Relaxed structures from a DFT study of Ti in place of Hf at the 180° domain wall on (010) in polar orthorhombic (Pca21) HfO2

They can include metastable forms and reference structures, such as a clean host or a free molecule. Learned potentials proposed many of the starting structures, and made any amorphous part.

The defect with the wall at one place (Hf55O112Ti), relaxed in r2SCAN+rVV10:
168
Lattice="5.0433 5.2312 0 -5.0433 5.2312 0 0.0001 0.0002 35.0619" pbc="T T T"
O -1.267 1.369 0.219
O -3.789 6.481 0.219
O 1.255 6.481 0.219
O -1.267 6.6 0.219
Hf 0.031 2.797 1.147
Hf -2.491 5.053 1.147
Hf 2.553 5.053 1.147
Hf 0.031 8.028 1.147
O -3.142 3.284 2.108
O 1.902 3.284 2.108
O -0.62 4.566 2.109
O -0.62 9.798 2.108
O -0.611 1.95 2.881
O -3.132 5.901 2.881
O 1.911 5.901 2.881
O -0.611 7.181 2.881
Hf 0.048 0.178 3.837
Hf 0.048 5.409 3.837
Hf -2.474 7.674 3.837
Hf 2.569 7.674 3.837
O -1.217 3.855 4.792
O -3.739 3.996 4.792
O 1.305 3.996 4.792
O -1.217 9.087 4.792
O 1.306 1.381 5.217
O -1.216 6.47 5.217
O 3.828 6.47 5.217
O 1.306 6.612 5.217
Hf 0.045 2.793 6.165
Hf -2.476 5.059 6.166
Hf 2.567 5.059 6.166
Hf 0.046 8.024 6.166
O -3.137 3.288 7.128
O 1.906 3.288 7.127
O -0.615 4.564 7.128
O -0.615 9.796 7.128
O -0.624 1.953 7.9
O -3.146 5.9 7.9
O 1.898 5.9 7.9
O -0.624 7.184 7.9
Hf 0.024 0.183 8.856
Hf 0.024 5.414 8.856
Hf -2.497 7.67 8.857
Hf 2.546 7.67 8.857
O 1.247 3.867 9.789
O -1.275 3.986 9.789
O 3.769 3.986 9.789
O 1.247 9.099 9.789
O 1.276 1.37 10.24
O -1.246 6.483 10.24
O 3.798 6.483 10.24
O 1.276 6.602 10.24
Hf -0.024 2.799 11.167
Hf -2.545 5.055 11.167
Hf 2.498 5.055 11.168
Hf -0.024 8.03 11.167
O -1.894 3.287 12.131
O 3.149 3.287 12.132
O 0.627 4.567 12.131
O 0.628 9.797 12.132
O 0.614 1.949 12.9
O -1.908 5.904 12.9
O 3.135 5.905 12.9
O 0.614 7.181 12.9
Hf -0.05 0.178 13.857
Hf -0.05 5.409 13.857
Hf -2.572 7.676 13.858
Hf 2.471 7.678 13.857
O 1.212 3.851 14.817
O -1.31 4.003 14.82
O 3.735 4.004 14.821
O 1.211 9.083 14.822
O -1.31 1.391 15.232
O -3.832 6.463 15.235
O 1.211 6.466 15.234
O -1.31 6.622 15.233
Hf -0.049 2.79 16.191
Hf -2.568 5.064 16.192
Hf 2.473 5.066 16.189
Hf -0.049 8.021 16.19
O -1.882 3.307 17.178
O 3.161 3.31 17.175
O 0.638 4.55 17.169
O 0.647 9.773 17.187
O 0.636 1.932 17.9
O -1.888 5.924 17.898
O 3.154 5.929 17.896
O 0.63 7.168 17.904
Hf -0.062 0.177 18.878
Hf -0.053 5.4 18.877
Hf -2.577 7.683 18.876
Hf 2.456 7.685 18.883
O 1.198 3.835 19.84
O -1.327 4.019 19.845
O 3.722 4.019 19.843
O 1.19 9.07 19.901
O -1.321 1.403 20.239
O 1.203 6.446 20.244
O -1.315 6.627 20.246
O -3.844 6.449 20.256
Hf -0.057 2.781 21.216
Hf -2.575 5.07 21.22
Hf 2.475 5.066 21.219
Hf -0.071 8.008 21.233
O -1.894 3.306 22.18
O 3.127 3.276 22.159
O 0.654 4.524 22.198
O 0.591 9.805 22.304
O 0.609 1.891 22.92
O -1.839 5.924 22.886
O 3.242 5.898 22.911
O 0.688 7.141 22.885
Ti -0.056 0.195 23.843
Hf -0.028 5.403 23.891
Hf -2.576 7.659 23.872
Hf 2.506 7.672 23.895
O 1.251 3.825 24.842
O -1.277 4.008 24.831
O 3.806 4.055 24.781
O 1.249 9.054 24.841
O -1.282 1.384 25.234
O -3.855 6.395 25.174
O 1.232 6.446 25.239
O -1.309 6.637 25.237
Hf -0.027 2.774 26.195
Hf -2.571 5.054 26.185
Hf 2.525 5.062 26.181
Hf -0.019 8.036 26.18
O -1.857 3.298 27.169
O 3.187 3.307 27.152
O 0.669 4.54 27.172
O 0.664 9.771 27.188
O 0.68 1.918 27.884
O -1.864 5.916 27.895
O 3.191 5.92 27.898
O 0.661 7.163 27.894
Hf -0.023 0.172 28.886
Hf -0.025 5.401 28.863
Hf -2.539 7.675 28.869
Hf 2.492 7.675 28.875
O 1.236 3.842 29.835
O -1.286 4.002 29.835
O 3.757 4 29.833
O 1.235 9.077 29.842
O -3.808 6.468 30.249
O 1.232 6.462 30.248
O -1.288 1.385 30.253
O -1.289 6.617 30.25
Hf -0.029 2.793 31.206
Hf -2.549 5.059 31.206
Hf 2.49 5.057 31.206
Hf -0.031 8.02 31.208
O -1.889 3.288 32.17
O 3.154 3.287 32.169
O 0.632 4.564 32.169
O 0.631 9.795 32.169
O 0.64 1.95 32.938
O -1.881 5.901 32.939
O 3.16 5.9 32.938
O 0.64 7.181 32.939
Hf -0.013 0.181 33.896
Hf -0.013 5.412 33.898
Hf -2.535 7.669 33.897
Hf 2.509 7.669 33.897
O -1.238 3.867 34.83
O -3.759 3.984 34.83
O 1.284 3.984 34.83
O -1.238 9.098 34.83

The defect with the wall at one place (Hf55O112Ti), relaxed in r2SCAN+rVV10:
168
Lattice="5.0433 5.2312 0 -5.0433 5.2312 0 0.0001 0.0002 35.0619" pbc="T T T"
O -1.215 1.369 0.231
O -3.737 6.482 0.231
O 1.307 6.482 0.231
O -1.215 6.601 0.231
Hf 0.085 2.797 1.158
Hf -2.437 5.054 1.158
Hf 2.606 5.054 1.158
Hf 0.085 8.029 1.158
O -3.088 3.286 2.123
O 1.955 3.286 2.122
O -0.566 4.566 2.122
O -0.567 9.796 2.123
O -0.553 1.948 2.89
O -3.074 5.904 2.891
O 1.969 5.903 2.891
O -0.553 7.18 2.891
Hf 0.111 0.177 3.848
Hf 0.111 5.407 3.848
Hf -2.41 7.677 3.848
Hf 2.633 7.675 3.849
O -1.151 3.85 4.809
O -3.673 4.003 4.811
O 1.371 4.002 4.811
O -1.15 9.082 4.813
O -1.15 1.231 5.226
O -1.15 6.465 5.225
O -3.672 6.621 5.223
O 1.371 6.621 5.224
Hf 0.11 2.789 6.182
Hf -2.412 5.065 6.18
Hf 2.629 5.062 6.183
Hf 0.11 8.02 6.181
O -3.1 3.31 7.167
O 1.944 3.306 7.168
O -0.577 4.549 7.16
O -0.586 9.772 7.178
O -0.575 1.931 7.891
O -3.093 5.928 7.887
O 1.95 5.923 7.89
O -0.569 7.168 7.895
Hf 0.123 0.176 8.868
Hf 0.115 5.399 8.868
Hf -2.394 7.684 8.874
Hf 2.638 7.682 8.867
O -1.137 3.835 9.831
O -3.661 4.018 9.835
O 1.388 4.019 9.836
O -1.128 9.07 9.892
O -1.138 1.216 10.247
O -1.142 6.445 10.235
O -3.661 6.633 10.23
O 1.376 6.626 10.237
Hf 0.119 2.779 11.207
Hf -2.413 5.065 11.21
Hf 2.637 5.069 11.21
Hf 0.132 8.007 11.224
O -3.066 3.276 12.15
O 1.955 3.305 12.171
O -0.593 4.523 12.19
O -0.531 9.804 12.295
O -0.548 1.889 12.911
O -3.182 5.897 12.902
O 1.9 5.923 12.878
O -0.627 7.139 12.876
Ti 0.118 0.194 13.835
Hf 0.09 5.402 13.881
Hf -2.446 7.67 13.886
Hf 2.638 7.657 13.863
O -1.19 3.824 14.833
O 1.338 4.007 14.823
O -3.746 4.054 14.773
O -1.189 9.052 14.833
O -1.171 6.445 15.23
O 3.917 6.393 15.165
O -3.7 6.615 15.225
O 1.37 6.636 15.228
Hf 0.088 2.774 16.186
Hf -2.465 5.061 16.173
Hf 2.632 5.053 16.175
Hf 0.08 8.034 16.171
O -3.126 3.306 17.143
O 1.917 3.298 17.161
O -0.609 4.539 17.163
O -0.604 9.769 17.18
O -0.619 1.917 17.875
O -3.13 5.919 17.89
O 1.924 5.915 17.886
O -0.6 7.162 17.885
Hf 0.084 0.171 18.877
Hf 0.086 5.4 18.854
Hf -2.432 7.674 18.867
Hf 2.6 7.674 18.861
O -1.176 3.841 19.826
O -3.696 3.999 19.824
O 1.347 4.001 19.826
O -1.175 9.075 19.833
O -1.174 1.235 20.241
O -1.171 6.46 20.239
O -3.694 6.615 20.244
O 1.35 6.615 20.241
Hf 0.09 2.792 21.198
Hf -2.429 5.056 21.197
Hf 2.61 5.057 21.198
Hf 0.092 8.018 21.199
O -3.093 3.286 22.161
O 1.95 3.287 22.162
O -0.571 4.562 22.161
O -0.57 9.794 22.16
O -0.579 1.949 22.93
O -3.099 5.899 22.929
O 1.942 5.9 22.93
O -0.579 7.179 22.93
Hf 0.074 0.18 23.887
Hf 0.074 5.411 23.889
Hf -2.448 7.668 23.888
Hf 2.596 7.668 23.888
O 1.298 3.866 24.821
O -1.223 3.983 24.821
O 3.82 3.982 24.82
O 1.299 9.097 24.821
O -1.194 1.249 25.272
O -1.194 6.48 25.272
O -3.716 6.599 25.272
O 1.327 6.599 25.272
Hf 0.03 2.796 26.2
Hf -2.492 5.052 26.2
Hf 2.552 5.052 26.2
Hf 0.03 8.027 26.2
O -1.841 3.284 27.161
O -4.363 4.566 27.161
O 0.68 4.565 27.162
O -1.841 8.515 27.162
O 0.672 1.949 27.934
O -1.85 5.9 27.934
O 3.193 5.9 27.934
O 0.672 7.18 27.934
Hf 0.013 0.177 28.89
Hf 0.013 5.408 28.89
Hf -2.508 7.673 28.89
Hf 2.535 7.673 28.89
O 1.278 3.854 29.844
O -1.244 3.995 29.844
O 3.8 3.995 29.844
O 1.278 9.086 29.844
O -1.245 1.38 30.27
O -3.767 6.469 30.27
O 1.277 6.469 30.27
O -1.245 6.612 30.27
Hf 0.015 2.792 31.219
Hf -2.506 5.058 31.219
Hf 2.537 5.058 31.219
Hf 0.015 8.023 31.219
O -1.845 3.287 32.18
O -4.367 4.563 32.18
O 0.676 4.564 32.18
O -1.845 8.518 32.18
O 0.685 1.952 32.953
O -1.837 5.899 32.953
O 3.207 5.899 32.953
O 0.685 7.183 32.953
Hf 0.037 0.182 33.909
Hf 0.037 5.413 33.909
Hf -2.485 7.669 33.909
Hf 2.558 7.669 33.909
O -1.186 3.866 34.842
O -3.708 3.985 34.842
O 1.336 3.985 34.841
O -1.186 9.098 34.842

The defect with the wall at one place (Hf55O112Ti), relaxed in r2SCAN+rVV10:
168
Lattice="5.0433 5.2312 0 -5.0433 5.2312 0 0.0001 0.0002 35.0619" pbc="T T T"
O -1.273 1.368 0.226
O -3.795 6.48 0.227
O 1.248 6.48 0.227
O -1.273 6.599 0.226
Hf 0.025 2.796 1.155
Hf -2.497 5.053 1.155
Hf 2.546 5.053 1.155
Hf 0.025 8.027 1.155
O -3.148 3.284 2.117
O 1.895 3.284 2.117
O -0.626 4.565 2.117
O -0.626 9.797 2.117
O -0.618 1.949 2.889
O -3.14 5.901 2.889
O 1.904 5.901 2.889
O -0.618 7.18 2.889
Hf 0.041 0.177 3.846
Hf 0.041 5.408 3.846
Hf -2.48 7.673 3.846
Hf 2.563 7.673 3.846
O -1.224 3.854 4.8
O -3.745 3.996 4.8
O 1.298 3.996 4.8
O -1.223 9.086 4.8
O 1.3 1.381 5.225
O -1.222 6.47 5.225
O 3.821 6.47 5.225
O 1.299 6.612 5.225
Hf 0.039 2.792 6.174
Hf -2.483 5.058 6.175
Hf 2.561 5.058 6.175
Hf 0.039 8.024 6.175
O -3.145 3.288 7.137
O 1.9 3.287 7.136
O -0.622 4.564 7.136
O -0.622 9.795 7.136
O -0.631 1.952 7.907
O -3.153 5.899 7.908
O 1.891 5.9 7.908
O -0.631 7.183 7.908
Hf 0.018 0.183 8.865
Hf 0.018 5.413 8.865
Hf -2.504 7.669 8.866
Hf 2.539 7.67 8.866
O 1.24 3.866 9.796
O -1.282 3.985 9.798
O 3.762 3.985 9.798
O 1.239 9.098 9.8
O 1.269 1.369 10.25
O -1.252 6.482 10.249
O 3.791 6.482 10.247
O 1.269 6.602 10.249
Hf -0.031 2.797 11.177
Hf -2.55 5.054 11.178
Hf 2.491 5.056 11.175
Hf -0.03 8.028 11.176
O -1.9 3.287 12.143
O 3.143 3.29 12.141
O 0.62 4.568 12.134
O 0.628 9.791 12.151
O 0.61 1.947 12.907
O -1.915 5.906 12.906
O 3.129 5.911 12.903
O 0.605 7.184 12.911
Hf -0.062 0.179 13.864
Hf -0.054 5.402 13.864
Hf -2.577 7.678 13.864
Hf 2.455 7.679 13.87
O 1.2 3.841 14.819
O -1.324 4.01 14.824
O 3.724 4.011 14.822
O 1.191 9.076 14.879
O -1.318 1.396 15.229
O 1.206 6.45 15.234
O -3.841 6.452 15.246
O -1.312 6.62 15.235
Hf -0.055 2.78 16.197
Hf -2.573 5.068 16.202
Hf 2.477 5.063 16.202
Hf -0.067 8.009 16.215
O 3.125 3.273 17.14
O -1.896 3.302 17.159
O 0.653 4.523 17.179
O 0.59 9.804 17.284
O 0.605 1.89 17.904
O -1.842 5.92 17.871
O 3.239 5.894 17.895
O 0.685 7.14 17.87
Ti -0.057 0.194 18.827
Hf -0.028 5.402 18.873
Hf -2.577 7.656 18.854
Hf 2.507 7.669 18.877
O 1.252 3.824 19.824
O -1.277 4.005 19.813
O 3.807 4.053 19.763
O 1.25 9.053 19.823
O -1.282 1.382 20.215
O -3.856 6.392 20.156
O 1.232 6.445 20.222
O -1.309 6.635 20.219
Hf -0.027 2.773 21.177
Hf -2.57 5.053 21.166
Hf 2.526 5.061 21.163
Hf -0.019 8.033 21.161
O -1.853 8.538 22.136
O -1.853 3.298 22.153
O 0.673 4.536 22.155
O 0.667 9.767 22.172
O 0.681 1.915 22.864
O -1.862 5.915 22.875
O 3.193 5.919 22.878
O 0.662 7.16 22.874
Hf -0.026 5.399 23.844
Hf -0.024 0.169 23.867
Hf -2.541 7.675 23.85
Hf 2.491 7.675 23.857
O 1.235 3.836 24.822
O -1.288 4.005 24.823
O 3.755 4.003 24.821
O 1.234 9.07 24.83
O -1.289 1.39 25.231
O -3.809 6.459 25.228
O 1.231 6.453 25.226
O -1.29 6.622 25.228
Hf -0.027 2.788 26.191
Hf -2.547 5.06 26.192
Hf 2.491 5.059 26.192
Hf -0.029 8.014 26.194
O -1.862 3.303 27.176
O 3.18 3.302 27.175
O 0.658 4.545 27.175
O 0.657 9.777 27.175
O 0.657 1.929 27.902
O -1.863 5.918 27.902
O 3.177 5.917 27.902
O 0.658 7.16 27.903
Hf -0.031 0.171 28.88
Hf -0.03 5.402 28.882
Hf -2.552 7.676 28.881
Hf 2.492 7.676 28.881
O 1.229 3.846 29.843
O -1.292 4.002 29.843
O 3.751 4.002 29.843
O 1.229 9.077 29.843
O -1.295 1.384 30.257
O -3.817 6.463 30.257
O 1.227 6.463 30.258
O -1.295 6.615 30.258
Hf -0.036 2.79 31.214
Hf -2.558 5.058 31.214
Hf 2.486 5.058 31.214
Hf -0.036 8.022 31.214
O -1.896 3.286 32.177
O 3.148 3.286 32.177
O 0.626 4.562 32.177
O 0.626 9.793 32.177
O 0.634 1.948 32.946
O -1.888 5.9 32.946
O 3.155 5.9 32.946
O 0.634 7.18 32.946
Hf -0.019 0.18 33.905
Hf -0.019 5.411 33.904
Hf -2.541 7.668 33.905
Hf 2.502 7.668 33.905
O -1.244 3.866 34.838
O -3.766 3.983 34.838
O 1.278 3.983 34.838
O -1.244 9.097 34.838

The defect with the wall at one place (Hf55O112Ti), relaxed in r2SCAN+rVV10:
168
Lattice="5.0433 5.2312 0 -5.0433 5.2312 0 0.0001 0.0002 35.0619" pbc="T T T"
O -1.274 1.368 0.226
O -3.795 6.481 0.226
O 1.248 6.48 0.226
O -1.274 6.599 0.226
Hf 0.024 2.796 1.155
Hf -2.497 5.053 1.155
Hf 2.546 5.053 1.155
Hf 0.024 8.027 1.155
O -3.15 3.285 2.119
O 1.893 3.285 2.119
O -0.628 4.564 2.119
O -0.628 9.795 2.119
O -0.619 1.948 2.888
O -3.14 5.902 2.888
O 1.903 5.902 2.888
O -0.618 7.179 2.888
Hf 0.043 0.176 3.846
Hf 0.043 5.407 3.846
Hf -2.478 7.674 3.846
Hf 2.565 7.674 3.846
O -1.221 3.85 4.807
O -3.742 4 4.807
O 1.301 4 4.807
O -1.221 9.081 4.807
O 1.302 1.387 5.222
O -1.22 6.463 5.222
O 3.823 6.463 5.222
O 1.301 6.619 5.222
Hf 0.038 2.789 6.179
Hf -2.484 5.062 6.179
Hf 2.56 5.062 6.179
Hf 0.038 8.02 6.179
O -3.169 3.303 7.161
O 1.875 3.303 7.16
O -0.647 4.548 7.161
O -0.646 9.78 7.16
O -0.646 1.934 7.892
O -3.168 5.917 7.892
O 1.875 5.917 7.892
O -0.647 7.165 7.891
Hf 0.037 0.174 8.868
Hf 0.035 5.406 8.868
Hf -2.486 7.677 8.868
Hf 2.558 7.677 8.868
O -1.228 3.849 9.831
O -3.746 4.003 9.833
O 1.295 4.003 9.828
O -1.226 9.08 9.827
O 1.298 1.385 10.246
O -1.224 6.466 10.245
O 3.82 6.466 10.244
O 1.298 6.62 10.245
Hf 0.038 2.793 11.201
Hf -2.484 5.061 11.203
Hf 2.558 5.061 11.2
Hf 0.036 8.024 11.201
O -3.159 3.298 12.179
O 1.898 3.287 12.161
O -0.625 4.565 12.159
O -0.628 9.797 12.16
O -0.641 1.954 12.931
O -3.159 5.901 12.937
O 1.887 5.905 12.928
O -0.637 7.184 12.931
Hf 0.011 0.185 13.886
Hf 0.019 5.412 13.888
Hf -2.507 7.672 13.892
Hf 2.53 7.673 13.9
O 1.234 3.861 14.813
O -1.29 3.992 14.817
O 3.759 3.993 14.817
O 1.224 9.104 14.872
O 1.265 1.362 15.28
O -1.251 6.482 15.271
O 3.787 6.485 15.263
O 1.265 6.596 15.268
Hf -0.035 2.79 16.199
Hf -2.552 5.064 16.202
Hf 2.5 5.053 16.203
Hf -0.041 8.021 16.218
O -1.911 3.282 17.139
O 3.114 3.253 17.122
O 0.639 4.542 17.162
O 0.576 9.82 17.267
O 0.576 1.901 17.929
O -1.87 5.901 17.9
O 3.21 5.879 17.92
O 0.655 7.156 17.898
Ti -0.059 0.2 18.833
Hf -0.029 5.405 18.877
Hf -2.575 7.653 18.858
Hf 2.505 7.667 18.878
O 1.252 3.83 19.818
O -1.277 3.997 19.809
O 3.806 4.044 19.761
O 1.248 9.063 19.816
O -1.278 1.376 20.219
O -3.852 6.399 20.165
O 1.236 6.45 20.229
O -1.306 6.63 20.227
Hf -0.025 2.773 21.176
Hf -2.568 5.051 21.165
Hf 2.527 5.059 21.162
Hf -0.016 8.035 21.16
O -1.856 3.295 22.149
O -1.855 8.535 22.134
O 0.67 4.537 22.151
O 0.666 9.768 22.169
O 0.677 1.917 22.867
O -1.866 5.912 22.877
O 3.19 5.917 22.88
O 0.658 7.162 22.876
Hf -0.027 5.399 23.844
Hf -0.025 0.169 23.867
Hf -2.542 7.674 23.85
Hf 2.49 7.673 23.856
O 1.234 3.836 24.821
O -1.288 4.003 24.821
O 3.755 4.002 24.82
O 1.233 9.07 24.829
O -1.29 1.389 25.23
O -3.809 6.459 25.228
O 1.231 6.453 25.226
O -1.29 6.62 25.228
Hf -0.027 2.787 26.191
Hf -2.547 5.059 26.191
Hf 2.491 5.058 26.191
Hf -0.029 8.014 26.193
O -1.863 3.302 27.175
O 3.179 3.301 27.174
O 0.657 4.545 27.174
O 0.657 9.777 27.174
O 0.657 1.929 27.902
O -1.864 5.918 27.902
O 3.177 5.917 27.901
O 0.657 7.16 27.902
Hf -0.031 0.171 28.879
Hf -0.03 5.402 28.881
Hf -2.553 7.675 28.88
Hf 2.492 7.675 28.88
O 1.229 3.845 29.843
O -1.293 4.002 29.843
O 3.75 4.002 29.842
O 1.229 9.076 29.842
O -1.295 1.384 30.257
O -3.817 6.463 30.257
O 1.226 6.463 30.257
O -1.295 6.615 30.257
Hf -0.036 2.79 31.214
Hf -2.558 5.057 31.214
Hf 2.486 5.057 31.214
Hf -0.036 8.021 31.214
O -1.896 3.286 32.177
O 3.148 3.286 32.177
O 0.626 4.561 32.177
O 0.626 9.793 32.177
O 0.634 1.948 32.946
O -1.888 5.9 32.946
O 3.155 5.899 32.945
O 0.634 7.18 32.945
Hf -0.019 0.18 33.904
Hf -0.019 5.411 33.904
Hf -2.541 7.668 33.904
Hf 2.502 7.668 33.904
O -1.244 3.866 34.838
O -3.765 3.983 34.838
O 1.278 3.983 34.838
O -1.244 9.097 34.838

The defect with the wall at one place (Hf55O112Ti), relaxed in r2SCAN+rVV10:
168
Lattice="5.0433 5.2312 0 -5.0433 5.2312 0 0.0001 0.0002 35.0619" pbc="T T T"
O -1.221 1.367 0.221
O -3.743 6.48 0.221
O 1.3 6.48 0.221
O -1.221 6.599 0.22
Hf 0.078 2.795 1.149
Hf -2.444 5.052 1.15
Hf 2.6 5.052 1.149
Hf 0.078 8.026 1.149
O -3.095 3.284 2.113
O 1.948 3.284 2.113
O -0.574 4.563 2.113
O -0.574 9.794 2.113
O -0.562 1.946 2.881
O -3.083 5.902 2.881
O 1.96 5.902 2.881
O -0.562 7.177 2.881
Hf 0.103 0.174 3.84
Hf 0.103 5.406 3.84
Hf -2.419 7.674 3.84
Hf 2.625 7.673 3.84
O -1.159 3.848 4.801
O -3.681 4 4.802
O 1.362 4 4.801
O -1.159 9.079 4.801
O -1.159 1.23 5.216
O -1.159 6.462 5.216
O -3.68 6.618 5.216
O 1.363 6.618 5.216
Hf 0.101 2.788 6.173
Hf -2.42 5.061 6.174
Hf 2.623 5.061 6.174
Hf 0.102 8.019 6.173
O -3.105 3.303 7.157
O 1.938 3.303 7.156
O -0.583 4.547 7.156
O -0.584 9.777 7.156
O -0.581 1.931 7.884
O -3.101 5.919 7.884
O 1.942 5.918 7.884
O -0.58 7.162 7.884
Hf 0.107 0.173 8.862
Hf 0.107 5.403 8.862
Hf -2.414 7.679 8.863
Hf 2.629 7.678 8.863
O -1.152 3.842 9.829
O -3.674 4.008 9.832
O 1.37 4.008 9.831
O -1.151 9.074 9.833
O -1.15 1.226 10.238
O -1.15 6.46 10.237
O -3.672 6.624 10.235
O 1.371 6.623 10.237
Hf 0.111 2.788 11.201
Hf -2.412 5.064 11.199
Hf 2.63 5.062 11.203
Hf 0.11 8.019 11.2
O -3.097 3.305 12.183
O 1.946 3.302 12.184
O -0.575 4.551 12.177
O -0.582 9.775 12.192
O -0.577 1.932 12.911
O -3.095 5.925 12.908
O 1.948 5.919 12.911
O -0.571 7.168 12.915
Hf 0.117 0.176 13.888
Hf 0.108 5.4 13.889
Hf -2.401 7.682 13.895
Hf 2.633 7.681 13.888
O -1.143 3.838 14.844
O -3.667 4.013 14.847
O 1.379 4.01 14.85
O -1.136 9.077 14.897
O -1.144 1.225 15.273
O -1.147 6.454 15.26
O -3.667 6.625 15.253
O 1.37 6.617 15.261
Hf 0.116 2.782 16.222
Hf -2.415 5.061 16.23
Hf 2.632 5.067 16.227
Hf 0.13 8.016 16.236
O -3.039 3.257 17.145
O 1.981 3.286 17.164
O -0.56 4.539 17.183
O -0.504 9.823 17.27
O -3.157 5.879 17.943
O 1.928 5.906 17.927
O -0.602 7.159 17.916
O -0.532 1.893 17.959
Ti 0.049 0.203 18.859
Hf 0.077 5.413 18.901
Hf -2.468 7.646 18.894
Hf 2.607 7.668 18.896
O 1.301 3.857 19.804
O -1.225 3.981 19.803
O 3.839 4.018 19.776
O 1.273 9.122 19.762
O -1.175 1.221 20.218
O 1.296 1.344 20.244
O -1.202 6.486 20.258
O 1.334 6.612 20.261
Hf 0.025 2.781 21.176
Hf 2.566 5.049 21.165
Hf -2.521 5.053 21.16
Hf 0.029 8.056 21.157
O -1.861 3.268 22.114
O -4.364 4.559 22.145
O 0.677 4.557 22.128
O -1.846 8.512 22.119
O 0.667 1.945 22.906
O -1.869 5.892 22.9
O 3.197 5.901 22.895
O 0.657 7.18 22.897
Hf 0.001 5.406 23.847
Hf 0.006 0.175 23.868
Hf -2.515 7.67 23.855
Hf 2.518 7.67 23.853
O 1.268 3.847 24.815
O -1.255 3.994 24.811
O 3.789 3.996 24.815
O 1.267 9.079 24.821
O -1.256 1.384 25.232
O -3.774 6.463 25.237
O 1.266 6.459 25.228
O -1.255 6.615 25.231
Hf 0.009 2.788 26.186
Hf -2.51 5.057 26.188
Hf 2.528 5.059 26.188
Hf 0.008 8.016 26.189
O -1.827 3.301 27.169
O -4.349 4.544 27.17
O 0.693 4.545 27.169
O -1.828 8.532 27.169
O 0.692 1.931 27.9
O -1.828 5.916 27.9
O 3.214 5.915 27.9
O 0.695 7.16 27.899
Hf 0.01 0.172 28.876
Hf 0.01 5.403 28.878
Hf -2.512 7.675 28.877
Hf 2.532 7.675 28.877
O 1.271 3.846 29.838
O -1.25 4.001 29.838
O 3.793 4.001 29.838
O 1.271 9.077 29.838
O -1.252 1.383 30.253
O -3.774 6.463 30.253
O 1.269 6.463 30.253
O -1.252 6.614 30.253
Hf 0.008 2.789 31.21
Hf -2.514 5.057 31.209
Hf 2.53 5.057 31.209
Hf 0.008 8.021 31.21
O -1.849 3.286 32.172
O -4.371 4.56 32.172
O 0.673 4.56 32.172
O -1.849 8.518 32.172
O 0.683 1.948 32.94
O -1.839 5.899 32.94
O 3.204 5.899 32.94
O 0.683 7.179 32.94
Hf 0.031 0.179 33.9
Hf 0.031 5.411 33.9
Hf -2.49 7.667 33.9
Hf 2.553 7.667 33.9
O -1.192 3.865 34.833
O -3.714 3.982 34.832
O 1.33 3.982 34.832
O -1.192 9.096 34.833
